Relaxed point defects in TiThBa2O6 (R-3)

Each is one defect in a periodic cell, named by the atoms that it adds and removes. Nearby atoms may have rearranged, and its site needn't be the most stable one. Unless it was free, the lattice is the bulk crystal's, which may come from another functional.

Th in place of one O atom (Ba12O35Th7Ti6, charge +2), loosely relaxed in r2SCAN:
60
Lattice="0 3.4838 9.7833 0 10.4513 0 -9.0511 5.2257 0" pbc="T T T"
Ti -6.006 10.498 0.036
O -7.649 14.466 0.914
O -4.397 9.737 1.017
O -1.6 4.262 1.073
O -2.756 6.916 1.135
Ba -5.364 7.239 1.139
O -4.381 4.558 1.242
O -5.803 12.134 1.163
Ba -3.073 12.278 1.172
O -7.277 9.817 1.268
Ba -8.971 12.102 1.263
O -1.17 10.251 1.382
Th -8.103 6.099 1.563
Th -2.841 8.835 2.444
Th -8.953 8.725 2.468
Th -5.993 13.941 2.488
O -6.599 5.671 3.223
Ba -2.928 5.286 3.573
O -0.163 5.359 3.663
O -4.544 7.829 3.69
Ba -5.942 10.48 3.704
O -1.306 7.914 3.796
O -3.094 10.584 3.81
O -7.56 12.895 3.79
O -4.377 13.132 3.835
O -1.569 2.494 3.883
O -7.394 8.152 4.005
Ba -0.256 10.436 4.162
Ti -6.071 7.055 4.882
Ti -9.026 12.162 4.89
Ti -3.029 12.251 4.901
O -4.773 5.787 5.591
Ba -0.123 3.528 5.993
O -1.458 6.191 5.991
O -7.731 11.163 6.016
O -7.487 16.676 6.041
Ba -3.078 8.76 6.13
O -1.744 11.226 6.148
O -4.576 11.399 6.072
O -8.901 13.704 6.099
O -2.948 13.743 6.135
O -5.801 8.419 6.21
Ba -6.053 13.819 6.184
Th -3.169 5.284 7.188
Th -6.103 10.385 7.397
Th -9.042 15.586 7.392
Ba -3.193 12.186 8.361
Ba -0.057 6.951 8.477
O -4.725 14.778 8.486
O -1.597 4.371 8.582
Ba -6.006 6.894 8.622
O -3.24 7.091 8.627
O -1.561 9.262 8.579
O -4.364 9.624 8.67
O -0.509 12.028 8.747
O -6.107 12.305 8.669
O -7.852 9.535 8.838
O -7.431 14.841 8.77
Ti -0.341 13.706 9.402
Ti -2.953 8.662 9.754

Th in place of one O atom (Ba12O35Th7Ti6, charge +4), loosely relaxed in r2SCAN:
60
Lattice="0 3.4838 9.7833 0 10.4513 0 -9.0511 5.2257 0" pbc="T T T"
O -1.573 4.225 0.956
O -4.357 9.747 1.021
O -7.677 14.584 1.02
Ba -5.129 7.275 1.074
O -7.368 9.147 1.134
O -4.348 4.481 1.201
O -2.667 6.957 1.159
Ba -8.966 12.153 1.242
Ba -3.12 12.282 1.185
O -6.071 11.895 1.287
Th -7.784 6.261 1.558
O -0.978 10.608 1.561
Th -2.742 8.925 2.426
Th -0.099 3.7 2.542
Th -5.996 13.855 2.469
O -6.406 5.59 3.17
Ba -3.023 5.398 3.6
O -0.072 5.512 3.671
O -4.6 7.895 3.671
Ba -5.937 10.403 3.69
O -1.669 2.623 3.807
O -7.681 7.737 3.819
O -3.062 10.606 3.813
O -1.388 7.938 3.873
O -7.637 13.094 3.854
O -4.454 13.055 3.863
Ba -0.14 10.376 4.182
Ti -6.068 7.027 4.845
Ti -3.053 12.236 4.902
Ti -9.021 12.223 4.954
O -4.716 5.94 5.655
Ba -0.108 3.498 6.037
O -1.426 6.11 6.016
O -6.048 8.484 6.042
O -7.69 11.256 6.012
O -7.385 16.533 6.041
Ba -3.09 8.747 6.103
O -4.511 11.309 6.052
O -1.639 11.341 6.093
O -3.038 13.729 6.134
Ba -6.047 13.837 6.144
O -8.99 13.72 6.176
Th -3.139 5.245 7.223
Th -6.118 10.396 7.378
Th -9.025 15.616 7.416
Ba -3.095 12.12 8.318
Ba -0.047 7.011 8.484
O -1.644 9.369 8.532
Ba -6.023 6.942 8.571
O -3.202 7.071 8.586
O -4.401 9.525 8.632
O -5.943 12.319 8.58
O -4.842 14.874 8.574
O -1.707 4.23 8.693
O -0.353 12.091 8.805
O -7.918 9.643 8.867
O -7.546 14.653 8.856
Ti -0.316 13.77 9.525
Ti -2.965 8.614 9.683
Ti -6.005 13.915 9.747

Th in place of one O atom (Ba12O35Th7Ti6, charge +3, atomic moments summing to 0.4 μB), loosely relaxed in r2SCAN:
60
Lattice="0 3.4838 9.7833 0 10.4513 0 -9.0511 5.2257 0" pbc="T T T"
Ti -6.004 10.49 0.022
O -4.397 9.729 1.021
O -7.61 14.503 0.98
O -1.614 4.328 1.085
O -2.767 6.944 1.12
Ba -5.338 7.255 1.128
O -4.395 4.559 1.232
O -5.839 12.1 1.173
Ba -3.07 12.288 1.168
O -7.29 9.738 1.257
Ba -8.965 12.134 1.281
O -1.13 10.267 1.414
Th -8.063 6.087 1.543
Th -2.825 8.852 2.445
Th -9.004 8.785 2.463
Th -5.956 13.908 2.517
O -6.603 5.614 3.205
Ba -2.947 5.326 3.566
O -0.169 5.373 3.682
O -4.556 7.824 3.674
Ba -5.941 10.45 3.691
O -1.546 2.479 3.834
O -1.315 7.904 3.803
O -3.077 10.575 3.832
O -7.573 12.918 3.81
O -4.347 13.111 3.848
O -7.424 8.069 3.927
Ba -0.221 10.353 4.186
Ti -6.075 7.054 4.885
Ti -9.03 12.164 4.916
Ti -3.007 12.24 4.902
O -4.784 5.788 5.575
Ba -0.111 3.505 5.966
O -1.461 6.199 6.007
O -7.735 11.166 6.016
O -7.478 16.661 6.032
Ba -3.077 8.771 6.131
O -1.699 11.247 6.134
O -4.551 11.395 6.075
O -8.912 13.711 6.115
O -2.912 13.743 6.12
O -5.833 8.428 6.171
Ba -6.061 13.817 6.188
Th -3.188 5.288 7.168
Th -6.107 10.391 7.387
Th -9.035 15.6 7.412
Ba -3.183 12.171 8.349
Ba -0.084 6.962 8.481
O -4.738 14.775 8.492
O -1.633 4.403 8.591
Ba -6.004 6.91 8.64
O -3.234 7.087 8.629
O -1.597 9.285 8.554
O -4.391 9.618 8.673
O -6.093 12.302 8.663
O -0.479 12.032 8.801
O -7.442 14.825 8.791
O -7.837 9.542 8.864
Ti -0.397 13.75 9.367
Ti -2.964 8.669 9.741

Th in place of one Ba atom (Ba11O36Th7Ti6, charge +2), loosely relaxed in r2SCAN:
60
Lattice="0 3.4838 9.7833 0 10.4513 0 -9.0511 5.2257 0" pbc="T T T"
O -1.742 4.21 1.118
O -4.54 4.602 1.135
O -2.797 6.839 1.146
O -4.663 9.536 1.109
O -7.486 9.733 1.121
O -5.906 12.079 1.13
Ba -6.02 7.004 1.214
Ba -9.027 12.172 1.219
Ba -3.07 12.189 1.193
O -8.755 6.735 1.388
O -1.461 9.972 1.381
O -7.903 14.67 1.397
Th -0.009 3.536 2.45
Th -3.046 8.685 2.471
Th -6.002 13.924 2.479
Th -0.01 10.474 3.254
Ba -3.015 5.229 3.647
Ba -6.026 10.443 3.644
O -6.689 5.355 3.697
O -0.271 5.458 3.687
O -4.615 7.502 3.675
O -1.067 8.346 3.677
O -1.295 12.471 3.679
O -4.189 13.188 3.698
O -7.384 8.034 3.82
O -3.266 10.523 3.801
O -7.453 12.789 3.825
Ti -6.09 6.993 4.908
Ti -3.022 12.136 4.905
Ti -8.996 12.238 4.907
O -4.764 5.906 5.918
O -1.561 6.405 5.916
O -2.721 13.82 5.946
O -5.814 8.558 6.029
O -7.811 11.183 6.042
O -4.499 11.578 6.029
Ba -9.048 8.673 6.074
Ba -2.999 8.743 6.143
O -1.729 11.22 6.074
O -8.829 13.779 6.109
Ba -6.063 13.942 6.146
O -7.524 16.837 6.117
Th -3.01 5.235 7.269
Th -6.045 10.441 7.333
Th -0.006 10.461 7.33
Ba -5.995 6.929 8.547
Ba -9.049 12.25 8.533
Ba -3.06 12.185 8.541
O -3.215 7.1 8.584
O -1.533 9.355 8.641
O -4.334 9.691 8.625
O -6.184 12.32 8.602
O -4.552 14.626 8.59
O -7.355 14.88 8.644
O -1.293 4.486 8.725
O -7.547 9.328 8.752
O -0.228 12.324 8.781
Ti -0.016 3.491 9.734
Ti -3.019 8.71 9.768
Ti -6.03 13.943 9.758

Ti in place of one O atom (Ba12O35Th6Ti7, charge +2), relaxed in r2SCAN:
60
Lattice="0 3.4838 9.7833 0 10.4513 0 -9.0511 5.2257 0" pbc="T T T"
O -7.276 4.634 0.764
O -1.493 4.408 0.953
O -4.429 9.727 1.034
O -2.855 6.948 1.079
Ba -5.682 7.179 1.133
O -5.952 12.111 1.077
Ba -3.06 12.259 1.219
O -4.243 4.471 1.308
O -7.27 9.645 1.301
Ba -9 12.125 1.32
O -0.872 10.269 1.7
Ti -8.172 5.785 2.044
Th -0.012 3.525 2.383
Th -2.874 8.811 2.422
Th -6.018 13.941 2.41
O -6.305 5.411 3.525
O -1.727 2.569 3.649
Ba -2.999 5.298 3.641
O -7.722 7.437 3.575
O -4.672 7.825 3.567
Ba -5.959 10.472 3.638
O -7.776 13.042 3.655
O -0.016 5.297 3.782
O -4.531 12.966 3.843
O -1.486 7.768 3.856
O -3.04 10.531 3.875
Ba -0.227 10.27 4.323
Ti -6.066 6.945 4.82
Ti -9.015 12.164 4.915
Ti -3.059 12.245 4.884
O -4.641 6.14 5.804
O -6.135 8.614 5.785
O -7.523 11.484 5.908
Ba -0.064 3.474 5.95
O -3.024 13.836 6.01
O -1.319 6.098 6.102
Ba -3.082 8.7 6.139
O -4.392 11.371 6.108
O -1.6 11.5 6.141
Ba -6.053 13.909 6.124
O -7.393 16.614 6.128
O -9.032 13.762 6.163
Th -3.04 5.227 7.317
Th -6.076 10.423 7.287
Th -0.014 10.489 7.517
O -7.955 9.544 8.222
Ba -3.088 12.186 8.439
Ba -5.975 6.936 8.514
O -1.755 9.47 8.485
Ba -9.048 12.23 8.458
O -4.786 14.765 8.478
O -3.161 7.078 8.642
O -4.536 9.465 8.697
O -6.079 12.287 8.655
O -1.626 4.276 8.834
O -7.552 14.68 8.804
O -0.237 12.139 9.022
Ti -9.026 8.751 9.571
Ti -3.013 8.703 9.753
Ti -6.021 13.948 9.762

Ti in place of one O atom (Ba12O35Th6Ti7, charge +4), loosely relaxed in r2SCAN:
60
Lattice="0 3.4838 9.7833 0 10.4513 0 -9.0511 5.2257 0" pbc="T T T"
Ti -6.02 10.451 0.01
Ti -0.296 1.373 0.57
O -7.537 14.058 0.725
O -4.522 9.537 1.019
O -1.619 4.303 1.074
O -4.429 4.413 1.149
O -7.472 9.477 1.066
O -2.889 6.855 1.211
Ba -5.738 7.082 1.319
Ba -9.043 11.938 1.319
Ba -3.307 12.274 1.345
O -0.934 10.196 1.369
O -5.932 11.856 1.35
Th -2.919 8.775 2.434
Th -0.024 3.594 2.526
Th -6.038 13.904 2.495
Ba -3.071 5.284 3.64
O -6.153 5.423 3.637
O -1.566 2.414 3.671
O -0.091 5.389 3.72
O -7.454 7.797 3.715
O -4.57 7.831 3.747
Ba -5.979 10.427 3.749
O -3.185 10.624 3.674
O -1.338 7.901 3.784
O -7.618 12.961 3.803
O -4.4 13.125 3.846
Ba -9.011 15.641 3.939
Ti -6.031 6.97 4.872
Ti -9.049 12.235 4.928
Ti -3.025 12.16 4.912
Ba -0.026 3.491 5.919
O -4.641 6.052 5.926
O -1.657 11.182 5.928
O -1.428 6.201 6.017
O -7.436 16.645 6.045
O -6.053 8.548 6.103
Ba -3.074 8.741 6.092
O -7.741 11.26 6.08
O -4.485 11.366 6.071
O -2.849 13.735 6.098
O -8.946 13.807 6.078
Ba -5.998 13.904 6.139
Th -3.004 5.237 7.288
Th -9.05 15.704 7.344
Th -6.103 10.436 7.401
O -0.499 12.585 8.182
Ba -5.804 6.846 8.439
Ba -9.025 12.501 8.407
O -3.129 7.224 8.497
Ba -3.197 12.106 8.457
O -6.082 12.375 8.537
O -4.622 14.792 8.646
O -4.46 9.629 8.723
O -1.592 9.567 8.674
O -7.427 14.866 8.75
O -1.446 4.977 9.027
O -7.756 9.72 9.345
Ti -8.768 18.491 9.636
Ti -3.017 8.69 9.757

Ti in place of one O atom (Ba12O35Th6Ti7, charge +6), loosely relaxed in r2SCAN:
60
Lattice="0 3.4838 9.7833 0 10.4513 0 -9.0511 5.2257 0" pbc="T T T"
Ba -5.617 7.188 0.821
O -1.647 4.333 1.037
O -2.941 6.91 1.027
O -7.491 9.565 1.036
O -7.197 4.898 1.072
O -4.573 9.661 1.096
O -6.091 12.037 1.072
O -4.373 4.426 1.187
Ba -3.124 12.168 1.23
Ba -0.023 6.771 1.309
O -0.284 0.989 1.645
Th -0.136 3.493 2.364
Th -5.965 13.762 2.431
Ti -7.642 5.925 2.5
Th -3.126 8.624 2.514
O -7.298 7.576 3.159
O -4.667 7.482 3.614
Ba -6.101 10.401 3.555
O -7.72 12.901 3.622
Ba -2.998 5.197 3.675
O -0.053 5.231 3.742
O -1.422 7.785 3.702
O -1.556 2.484 3.828
O -3.081 10.511 3.758
O -4.364 13.054 3.764
O -6.623 15.599 3.791
Ba -0.521 10.256 4.217
Ti -0.005 6.955 4.891
Ti -3.082 12.227 4.927
Ti -6.042 6.938 4.971
O -6.103 8.615 5.738
O -7.679 11.38 5.95
Ba -0.105 3.547 5.982
O -4.787 6.066 5.99
O -1.446 6.145 6.001
O -4.479 11.417 5.987
O -7.618 16.829 5.985
O -0.016 8.57 6.094
O -2.993 13.793 6.055
Ba -6.113 13.902 6.138
Ba -3.032 8.676 6.241
O -1.71 11.347 6.178
Th -6.066 10.433 7.192
Th -3.034 5.199 7.343
Th -0.007 10.544 7.487
Ba -0.01 7.095 8.407
Ba -3.109 12.173 8.435
O -4.459 9.466 8.538
O -7.843 9.619 8.518
O -6.012 12.303 8.542
Ba -5.943 6.919 8.591
O -3.109 7.08 8.587
O -1.606 9.45 8.604
O -7.42 14.739 8.577
O -4.666 14.757 8.608
O -1.532 4.203 8.929
O -0.094 12.268 9.185
Ti -9.003 8.808 9.635
Ti -3.03 8.667 9.738
Ti -6.063 13.915 9.704

Ti in place of one O atom (Ba12O35Th6Ti7, charge +3, atomic moments summing to 0.9 μB), loosely relaxed in r2SCAN:
60
Lattice="0 3.4838 9.7833 0 10.4513 0 -9.0511 5.2257 0" pbc="T T T"
O -7.264 4.698 0.811
O -1.501 4.391 0.948
O -4.437 9.729 1.037
O -2.865 6.938 1.084
Ba -5.664 7.182 1.123
O -5.972 12.112 1.078
Ba -3.074 12.264 1.238
O -4.248 4.447 1.285
O -7.287 9.635 1.277
Ba -8.997 12.118 1.334
O -0.793 10.337 1.711
Ti -8.102 5.817 2.088
Th -0.027 3.534 2.379
Th -2.887 8.805 2.43
Th -6.001 13.921 2.428
O -6.282 5.407 3.513
O -7.731 7.401 3.525
Ba -3.009 5.297 3.632
O -4.667 7.829 3.564
Ba -5.964 10.461 3.63
O -1.718 2.569 3.664
O -0.013 5.308 3.749
O -7.779 13.067 3.668
O -4.518 12.963 3.845
O -1.487 7.769 3.85
O -3.031 10.533 3.863
Ba -0.264 10.256 4.333
Ti -6.063 6.936 4.829
Ti -9.021 12.165 4.921
Ti -3.059 12.242 4.894
O -4.644 6.149 5.814
O -6.157 8.61 5.767
Ba -0.06 3.469 5.91
O -7.542 11.466 5.909
O -3.031 13.828 6.026
O -1.322 6.075 6.085
Ba -3.086 8.699 6.148
O -4.4 11.354 6.097
Ba -6.065 13.906 6.132
O -7.4 16.61 6.109
O -0.003 8.527 6.177
O -1.606 11.498 6.159
Th -3.042 5.226 7.312
Th -6.08 10.418 7.277
Th -0.012 10.497 7.52
O -7.961 9.492 8.224
Ba -3.109 12.172 8.433
Ba -5.968 6.939 8.531
Ba -0.001 7.018 8.454
O -1.734 9.481 8.509
O -4.772 14.773 8.491
O -3.149 7.084 8.616
O -6.076 12.289 8.642
O -4.526 9.467 8.682
O -7.541 14.691 8.785
O -1.608 4.282 8.882
O -0.236 12.172 9.052
Ti -0.008 3.532 9.539
Ti -3.017 8.704 9.75
Ti -6.021 13.944 9.757

Ti in place of one O atom (Ba12O35Th6Ti7, charge +5, atomic moments summing to 0.9 μB), loosely relaxed in r2SCAN:
60
Lattice="0 3.4838 9.7833 0 10.4513 0 -9.0511 5.2257 0" pbc="T T T"
Ba -5.602 7.184 0.808
O -1.635 4.354 1.012
O -2.939 6.889 1.043
O -4.518 9.655 1.028
O -7.413 9.512 1.105
O -6.064 11.995 1.112
O -7.425 15.13 1.121
O -4.398 4.418 1.166
Ba -3.11 12.209 1.238
Ba -0.011 6.792 1.303
O -0.176 1.219 1.498
Th -0.127 3.508 2.372
Th -6.007 13.777 2.438
Ti -7.575 6.029 2.466
Th -3.099 8.644 2.478
O -7.536 7.593 3.545
O -4.728 7.662 3.575
Ba -6.073 10.365 3.568
Ba -3.055 5.209 3.664
O -6.351 5.268 3.685
O -0.063 5.284 3.747
O -3.046 10.54 3.705
O -7.765 12.973 3.665
O -1.654 2.549 3.764
O -1.479 7.76 3.751
O -4.433 13.03 3.804
Ba -0.465 10.201 4.164
Ti -0.011 6.922 4.894
Ti -3.076 12.228 4.899
Ti -6.039 6.937 4.97
O -6.083 8.591 5.823
Ba -0.075 3.49 5.935
O -4.671 6.101 5.912
O -7.659 11.377 5.939
O -1.406 6.118 6.049
O -4.427 11.352 5.991
O -0.021 8.571 6.124
O -1.646 11.398 6.13
O -3.007 13.784 6.056
Ba -6.115 13.93 6.121
O -7.477 16.696 6.084
Ba -3.036 8.66 6.216
Th -6.058 10.437 7.193
Th -3.023 5.184 7.343
Th -0.019 10.52 7.481
Ba -0.009 7.067 8.424
Ba -3.093 12.172 8.413
O -7.823 9.487 8.462
O -4.465 9.468 8.548
O -6.046 12.307 8.531
Ba -5.946 6.932 8.581
O -3.127 7.068 8.591
O -1.648 9.44 8.571
O -4.731 14.775 8.557
O -7.494 14.716 8.679
O -1.548 4.205 8.937
O -0.242 12.239 9.164
Ti -8.996 8.776 9.63
Ti -3.03 8.658 9.73
Ti -6.057 13.921 9.711

Ti in place of one Ba atom (Ba11O36Th6Ti7, charge +2), loosely relaxed in r2SCAN:
60
Lattice="0 3.4838 9.7833 0 10.4513 0 -9.0511 5.2257 0" pbc="T T T"
Ti -2.993 5.239 0.04
Ti -6.05 10.469 0.007
O -1.714 4.185 1.185
O -4.565 4.6 1.199
O -8.691 6.722 1.201
O -2.773 6.874 1.219
O -4.621 9.604 1.171
O -7.491 9.671 1.183
O -1.512 10.032 1.163
Ba -9.03 12.102 1.185
O -5.988 12.119 1.168
Ba -3.135 12.236 1.179
O -7.953 14.61 1.219
Ba -5.95 7.043 1.275
Th -9.024 8.605 2.517
Th -2.934 8.805 2.526
Th -6.148 13.972 2.53
Ti -9.04 15.697 2.774
O -0.824 8.926 3.48
O -0.936 11.965 3.5
O -7.279 15.765 3.49
Ba -3.013 5.225 3.604
Ba -6.032 10.458 3.602
O -0.249 5.413 3.69
O -4.576 7.523 3.677
O -4.231 13.184 3.678
O -7.277 8.131 3.918
O -3.401 10.536 3.924
O -7.426 12.695 3.938
Ti -6.028 7.141 5.015
Ti -8.901 12.085 5.025
Ti -3.181 12.116 5.011
O -4.768 5.814 5.793
O -1.65 6.461 5.784
O -2.676 13.872 5.82
Ba -0.01 3.377 6.137
O -5.631 8.57 6.114
O -7.861 11.042 6.133
O -4.611 11.72 6.109
Ba -2.942 8.771 6.21
O -1.884 11.305 6.22
O -8.859 13.614 6.233
Ba -6.117 13.973 6.211
O -7.373 16.872 6.236
Th -3.019 5.248 7.209
Th -0.013 10.444 7.215
Th -6.026 10.441 7.425
O -1.267 4.471 8.535
Ba -6.023 6.913 8.649
Ba -0.014 7.012 8.642
O -3.18 7.108 8.606
Ba -3.01 12.215 8.634
O -0.217 12.297 8.643
O -4.584 14.661 8.602
O -7.523 9.266 8.652
O -1.511 9.378 8.69
O -4.301 9.716 8.703
O -6.183 12.317 8.687
O -7.404 14.855 8.675
Ti -0.028 3.464 9.647
